Relaxed structures from a DFT study of gaseous TaO(NH2)3; name: triamidooxotantalum

They can include metastable forms and fragments. An ion may have rearranged or come apart. Learned potentials proposed many of the starting structures.

The neutral form of TaO(NH2)3 (6 H, 3 N, 1 O and 1 Ta atoms, singlet), relaxed in ωB97X-D3(BJ):
11
pbc="F F F"
Ta 0.185 0.231 -0.333
O 0.902 1.12 -1.618
N -0.32 1.511 1.113
H -0.066 2.488 1.112
H -0.944 1.321 1.884
N 1.524 -1.092 0.336
H 2.409 -1.269 -0.114
H 1.477 -1.596 1.209
N -1.432 -0.703 -1.04
H -1.809 -0.552 -1.964
H -1.926 -1.459 -0.588

The cation of TaO(NH2)3 (6 H, 3 N, 1 O and 1 Ta atoms, charge +1, doublet), relaxed in ωB97X-D3(BJ):
11
pbc="F F F"
Ta 0.006 0.318 -0.361
O 0.693 1.141 -1.677
N -0.3 1.541 1.144
H -0.875 1.364 1.961
H -0.006 2.512 1.152
N 1.623 -1.008 0.253
H 2.522 -1.035 -0.235
H 1.63 -1.675 1.027
N -1.449 -0.857 -0.958
H -2.151 -1.297 -0.373
H -1.691 -1.006 -1.932

The anion of TaO(NH2)3 (6 H, 3 N, 1 O and 1 Ta atoms, charge -1, doublet), relaxed in ωB97X-D3(BJ):
11
pbc="F F F"
Ta 0.268 0.103 -0.549
O 1.535 0.583 -1.685
N -0.085 1.426 1.018
H -0.24 2.416 0.898
H 0.245 1.265 1.967
N 0.879 -1.144 1.001
H 1.021 -0.818 1.953
H 1.42 -1.985 0.867
N -1.379 -0.505 -1.608
H -1.404 -0.507 -2.617
H -2.261 -0.834 -1.245
